Relaxed structures from a DFT study of these cases, among others:
- an antiparallel bilayer of GaS on H-MoTe2 in AbA BaaB stacking; sites lettered from the bottom, anions in capitals, strained to a common lattice
- an antiparallel bilayer of GaS on H-MoTe2 in AbA CbbC stacking; sites lettered from the bottom, anions in capitals, strained to a common lattice
- an antiparallel bilayer of GaS on H-MoTe2 midway between AbA BaaB and AbA CbbC stacking; sites lettered from the bottom, anions in capitals, strained to a common lattice
- an antiparallel bilayer of GaS on H-MoTe2 in AbA AccA stacking; sites lettered from the bottom, anions in capitals, strained to a common lattice
- an antiparallel bilayer of GaS on H-MoTe2 sliding from AbA BaaB to AbA CbbC stacking; sites lettered from the bottom, anions in capitals, strained to a common lattice
- an antiparallel bilayer of GaS on H-MoTe2 with its upper layer shifted 1/6 of the cell's long diagonal from AbA AccA stacking; sites lettered from the bottom, anions in capitals, strained to a common lattice
- an antiparallel bilayer of GaS on H-MoTe2 with its upper layer shifted 5/12 of the cell's long diagonal from AbA AccA stacking; sites lettered from the bottom, anions in capitals, strained to a common lattice
- an antiparallel bilayer of GaS on H-MoTe2 with its upper layer shifted 7/12 of the cell's long diagonal from AbA AccA stacking; sites lettered from the bottom, anions in capitals, strained to a common lattice

They can include metastable forms, forms that only their symmetry keeps from distorting, and reference structures, such as a clean host or a free molecule. Many lattices were held, and may come from another functional.

A free-standing sheet (2 Ga, 1 Mo, 2 S and 2 Te atoms), relaxed in r2SCAN+rVV10:
7
Lattice="3.0805 -1.7785 0 3.0805 1.7785 0 0 0 26" pbc="T T F"
Te 0 0 6.874
Mo 2.054 0 8.664
Te 0 0 10.456
S 0 0 14.484
Ga 4.107 0 15.571
Ga 4.107 0 18.008
S 0 0 19.094

A free-standing sheet (2 Ga, 1 Mo, 2 S and 2 Te atoms), relaxed in r2SCAN+rVV10 with the layers' lateral shift held:
7
Lattice="3.0805 -1.7785 0 3.0805 1.7785 0 0 0 26" pbc="T T F"
Te 0.003 0 7.018
Mo 2.054 0 8.809
Te 6.157 0 10.6
S 1.04 0 14.358
Ga 5.144 0 15.444
Ga 5.123 0 17.881
S 1.016 0 18.968

A free-standing sheet (2 Ga, 1 Mo, 2 S and 2 Te atoms), relaxed in r2SCAN+rVV10:
7
Lattice="3.0805 -1.7785 0 3.0805 1.7785 0 0 0 26" pbc="T T F"
Te 0 0 7.18
Mo 2.054 0 8.97
Te 0 0 10.762
S 2.054 0 14.178
Ga 0 0 15.265
Ga 0 0 17.703
S 2.054 0 18.789

A free-standing sheet (2 Ga, 1 Mo, 2 S and 2 Te atoms), relaxed in r2SCAN+rVV10 with the layers' lateral shift held:
7
Lattice="3.0805 -1.7785 0 3.0805 1.7785 0 0 0 26" pbc="T T F"
Te 6.159 0 7.156
Mo 2.054 0 8.946
Te 0.001 0 10.738
S 2.56 0 14.211
Ga 0.507 0 15.298
Ga 0.52 0 17.736
S 2.573 0 18.822

A free-standing sheet (2 Ga, 1 Mo, 2 S and 2 Te atoms), relaxed in r2SCAN+rVV10 with the layers' lateral shift held:
7
Lattice="3.0805 -1.7785 0 3.0805 1.7785 0 0 0 26" pbc="T T F"
Te 0 0 7.121
Mo 2.054 0 8.911
Te 0 0 10.702
S 3.078 0 14.243
Ga 1.023 0 15.33
Ga 1.03 0 17.767
S 3.084 0 18.853

A free-standing sheet (2 Ga, 1 Mo, 2 S and 2 Te atoms), relaxed in r2SCAN+rVV10 with the layers' lateral shift held:
7
Lattice="3.0805 -1.7785 0 3.0805 1.7785 0 0 0 26" pbc="T T F"
Te 0.001 0 7.138
Mo 2.054 0 8.929
Te 6.16 0 10.719
S 3.596 0 14.226
Ga 1.541 0 15.312
Ga 1.539 0 17.749
S 3.592 0 18.835

A free-standing sheet (2 Ga, 1 Mo, 2 S and 2 Te atoms), relaxed in r2SCAN+rVV10:
7
Lattice="3.0805 -1.7785 0 3.0805 1.7785 0 0 0 26" pbc="T T F"
Te 0 0 7.159
Mo 2.054 0 8.95
Te 0 0 10.74
S 4.107 0 14.195
Ga 2.054 0 15.281
Ga 2.054 0 17.719
S 4.107 0 18.805

A free-standing sheet (2 Ga, 1 Mo, 2 S and 2 Te atoms), relaxed in r2SCAN+rVV10 with the layers' lateral shift held:
7
Lattice="3.0805 -1.7785 0 3.0805 1.7785 0 0 0 26" pbc="T T F"
Te 6.158 0 7.008
Mo 2.053 0 8.798
Te 0.003 0 10.59
S 5.124 0 14.365
Ga 3.074 0 15.452
Ga 3.089 0 17.889
S 5.143 0 18.975

A free-standing sheet (2 Ga, 1 Mo, 2 S and 2 Te atoms), relaxed in rev-vdW-DF2:
7
Lattice="3.0839 -1.7805 0 3.0839 1.7805 0 0 0 26" pbc="T T F"
Te 0 0 6.882
Mo 2.056 0 8.684
Te 0 0 10.487
S 0 0 14.421
Ga 4.112 0 15.535
Ga 4.112 0 17.987
S 0 0 19.099

A free-standing sheet (2 Ga, 1 Mo, 2 S and 2 Te atoms), relaxed in rev-vdW-DF2 with the layers' lateral shift held:
7
Lattice="3.0839 -1.7805 0 3.0839 1.7805 0 0 0 26" pbc="T T F"
Te 0.003 0 7.019
Mo 2.056 0 8.821
Te 6.165 0 10.624
S 1.041 0 14.3
Ga 5.15 0 15.415
Ga 5.129 0 17.867
S 1.016 0 18.978

A free-standing sheet (2 Ga, 1 Mo, 2 S and 2 Te atoms), relaxed in rev-vdW-DF2:
7
Lattice="3.0839 -1.7805 0 3.0839 1.7805 0 0 0 26" pbc="T T F"
Te 0 0 7.19
Mo 2.056 0 8.991
Te 0 0 10.795
S 2.056 0 14.113
Ga 0 0 15.229
Ga 0 0 17.681
S 2.056 0 18.793

A free-standing sheet (2 Ga, 1 Mo, 2 S and 2 Te atoms), relaxed in rev-vdW-DF2 with the layers' lateral shift held:
7
Lattice="3.0839 -1.7805 0 3.0839 1.7805 0 0 0 26" pbc="T T F"
Te 6.166 0 7.158
Mo 2.056 0 8.96
Te 0.002 0 10.763
S 2.563 0 14.152
Ga 0.507 0 15.267
Ga 0.521 0 17.721
S 2.577 0 18.832

A free-standing sheet (2 Ga, 1 Mo, 2 S and 2 Te atoms), relaxed in rev-vdW-DF2 with the layers' lateral shift held:
7
Lattice="3.0839 -1.7805 0 3.0839 1.7805 0 0 0 26" pbc="T T F"
Te 0 0 7.132
Mo 2.056 0 8.934
Te 0 0 10.737
S 3.081 0 14.177
Ga 1.024 0 15.292
Ga 1.031 0 17.745
S 3.087 0 18.856

A free-standing sheet (2 Ga, 1 Mo, 2 S and 2 Te atoms), relaxed in rev-vdW-DF2 with the layers' lateral shift held:
7
Lattice="3.0839 -1.7805 0 3.0839 1.7805 0 0 0 26" pbc="T T F"
Te 0.001 0 7.145
Mo 2.056 0 8.947
Te 6.166 0 10.749
S 3.601 0 14.162
Ga 1.542 0 15.277
Ga 1.54 0 17.73
S 3.596 0 18.842

A free-standing sheet (2 Ga, 1 Mo, 2 S and 2 Te atoms), relaxed in rev-vdW-DF2:
7
Lattice="3.0839 -1.7805 0 3.0839 1.7805 0 0 0 26" pbc="T T F"
Te 0 0 7.178
Mo 2.056 0 8.98
Te 0 0 10.781
S 4.112 0 14.123
Ga 2.056 0 15.237
Ga 2.056 0 17.691
S 4.112 0 18.802

A free-standing sheet (2 Ga, 1 Mo, 2 S and 2 Te atoms), relaxed in rev-vdW-DF2 with the layers' lateral shift held:
7
Lattice="3.0839 -1.7805 0 3.0839 1.7805 0 0 0 26" pbc="T T F"
Te 6.165 0 7.009
Mo 2.056 0 8.81
Te 0.003 0 10.613
S 5.13 0 14.308
Ga 3.078 0 15.422
Ga 3.092 0 17.875
S 5.148 0 18.986

A free-standing sheet (2 Ga, 1 Mo, 2 S and 2 Te atoms), relaxed in optB86b-vdW:
7
Lattice="3.0785 -1.7774 0 3.0785 1.7774 0 0 0 26" pbc="T T F"
Te 0 0 6.883
Mo 2.052 0 8.686
Te 0 0 10.49
S 0 0 14.421
Ga 4.105 0 15.537
Ga 4.105 0 17.985
S 0 0 19.098

A free-standing sheet (2 Ga, 1 Mo, 2 S and 2 Te atoms), relaxed in optB86b-vdW with the layers' lateral shift held:
7
Lattice="3.0785 -1.7774 0 3.0785 1.7774 0 0 0 26" pbc="T T F"
Te 0.003 0 7.018
Mo 2.052 0 8.821
Te 6.154 0 10.626
S 1.039 0 14.301
Ga 5.141 0 15.418
Ga 5.119 0 17.866
S 1.014 0 18.979

A free-standing sheet (2 Ga, 1 Mo, 2 S and 2 Te atoms), relaxed in optB86b-vdW:
7
Lattice="3.0785 -1.7774 0 3.0785 1.7774 0 0 0 26" pbc="T T F"
Te 0 0 7.188
Mo 2.052 0 8.991
Te 0 0 10.796
S 2.052 0 14.116
Ga 0 0 15.233
Ga 0 0 17.682
S 2.052 0 18.795

A free-standing sheet (2 Ga, 1 Mo, 2 S and 2 Te atoms), relaxed in optB86b-vdW with the layers' lateral shift held:
7
Lattice="3.0785 -1.7774 0 3.0785 1.7774 0 0 0 26" pbc="T T F"
Te 6.155 0 7.159
Mo 2.053 0 8.962
Te 0.002 0 10.766
S 2.558 0 14.153
Ga 0.506 0 15.27
Ga 0.52 0 17.719
S 2.573 0 18.832

A free-standing sheet (2 Ga, 1 Mo, 2 S and 2 Te atoms), relaxed in optB86b-vdW with the layers' lateral shift held:
7
Lattice="3.0785 -1.7774 0 3.0785 1.7774 0 0 0 26" pbc="T T F"
Te 0 0 7.129
Mo 2.053 0 8.932
Te 0 0 10.736
S 3.076 0 14.181
Ga 1.023 0 15.297
Ga 1.029 0 17.746
S 3.081 0 18.859

A free-standing sheet (2 Ga, 1 Mo, 2 S and 2 Te atoms), relaxed in optB86b-vdW with the layers' lateral shift held:
7
Lattice="3.0785 -1.7774 0 3.0785 1.7774 0 0 0 26" pbc="T T F"
Te 0.001 0 7.141
Mo 2.053 0 8.944
Te 6.156 0 10.748
S 3.595 0 14.167
Ga 1.54 0 15.283
Ga 1.538 0 17.733
S 3.59 0 18.846

A free-standing sheet (2 Ga, 1 Mo, 2 S and 2 Te atoms), relaxed in optB86b-vdW:
7
Lattice="3.0785 -1.7774 0 3.0785 1.7774 0 0 0 26" pbc="T T F"
Te 0 0 7.173
Mo 2.052 0 8.976
Te 0 0 10.779
S 4.105 0 14.128
Ga 2.052 0 15.244
Ga 2.052 0 17.693
S 4.105 0 18.807

A free-standing sheet (2 Ga, 1 Mo, 2 S and 2 Te atoms), relaxed in optB86b-vdW with the layers' lateral shift held:
7
Lattice="3.0785 -1.7774 0 3.0785 1.7774 0 0 0 26" pbc="T T F"
Te 6.154 0 7.008
Mo 2.052 0 8.811
Te 0.003 0 10.615
S 5.12 0 14.309
Ga 3.072 0 15.426
Ga 3.087 0 17.874
S 5.14 0 18.987

A free-standing sheet (2 Ga, 1 Mo, 2 S and 2 Te atoms), relaxed in LDA:
7
Lattice="3.0297 -1.7492 0 3.0297 1.7492 0 0 0 26" pbc="T T F"
Te 0 0 6.939
Mo 2.02 0 8.726
Te 0 0 10.515
S 0 0 14.435
Ga 4.04 0 15.537
Ga 4.04 0 17.945
S 0 0 19.044

A free-standing sheet (2 Ga, 1 Mo, 2 S and 2 Te atoms), relaxed in LDA with the layers' lateral shift held:
7
Lattice="3.0297 -1.7492 0 3.0297 1.7492 0 0 0 26" pbc="T T F"
Te 0.003 0 7.092
Mo 2.02 0 8.879
Te 6.057 0 10.668
S 1.02 0 14.303
Ga 5.057 0 15.405
Ga 5.041 0 17.813
S 1.001 0 18.912

A free-standing sheet (2 Ga, 1 Mo, 2 S and 2 Te atoms), relaxed in LDA:
7
Lattice="3.0297 -1.7492 0 3.0297 1.7492 0 0 0 26" pbc="T T F"
Te 0 0 7.305
Mo 2.02 0 9.092
Te 0 0 10.882
S 2.02 0 14.085
Ga 0 0 15.19
Ga 0 0 17.599
S 2.02 0 18.699

A free-standing sheet (2 Ga, 1 Mo, 2 S and 2 Te atoms), relaxed in LDA with the layers' lateral shift held:
7
Lattice="3.0297 -1.7492 0 3.0297 1.7492 0 0 0 26" pbc="T T F"
Te 6.058 0 7.271
Mo 2.02 0 9.058
Te 0.002 0 10.848
S 2.517 0 14.125
Ga 0.498 0 15.229
Ga 0.513 0 17.639
S 2.533 0 18.738

A free-standing sheet (2 Ga, 1 Mo, 2 S and 2 Te atoms), relaxed in LDA with the layers' lateral shift held:
7
Lattice="3.0297 -1.7492 0 3.0297 1.7492 0 0 0 26" pbc="T T F"
Te 6.059 0 7.225
Mo 2.02 0 9.012
Te 0 0 10.801
S 3.026 0 14.166
Ga 1.005 0 15.269
Ga 1.014 0 17.678
S 3.034 0 18.777

A free-standing sheet (2 Ga, 1 Mo, 2 S and 2 Te atoms), relaxed in LDA with the layers' lateral shift held:
7
Lattice="3.0297 -1.7492 0 3.0297 1.7492 0 0 0 26" pbc="T T F"
Te 0.001 0 7.239
Mo 2.02 0 9.027
Te 6.059 0 10.816
S 3.536 0 14.15
Ga 1.515 0 15.253
Ga 1.514 0 17.662
S 3.534 0 18.762

A free-standing sheet (2 Ga, 1 Mo, 2 S and 2 Te atoms), relaxed in LDA:
7
Lattice="3.0297 -1.7492 0 3.0297 1.7492 0 0 0 26" pbc="T T F"
Te 0 0 7.27
Mo 2.02 0 9.058
Te 0 0 10.846
S 4.04 0 14.112
Ga 2.02 0 15.215
Ga 2.02 0 17.625
S 4.04 0 18.724

A free-standing sheet (2 Ga, 1 Mo, 2 S and 2 Te atoms), relaxed in LDA with the layers' lateral shift held:
7
Lattice="3.0297 -1.7492 0 3.0297 1.7492 0 0 0 26" pbc="T T F"
Te 6.058 0 7.073
Mo 2.02 0 8.861
Te 0.002 0 10.649
S 5.044 0 14.317
Ga 3.026 0 15.419
Ga 3.035 0 17.827
S 5.055 0 18.926

A free-standing sheet (2 Ga, 1 Mo, 2 S and 2 Te atoms), relaxed in r2SCAN+rVV10 with the layers' lateral shift held:
7
Lattice="3.0805 -1.7785 0 3.0805 1.7785 0 0 0 26" pbc="T T F"
Te 3.08 1.775 7.081
Mo 2.054 0 8.872
Te 3.081 -1.775 10.663
S 3.078 0.433 14.296
Ga 1.025 0.437 15.382
Ga 1.029 0.454 17.819
S 3.082 0.455 18.905
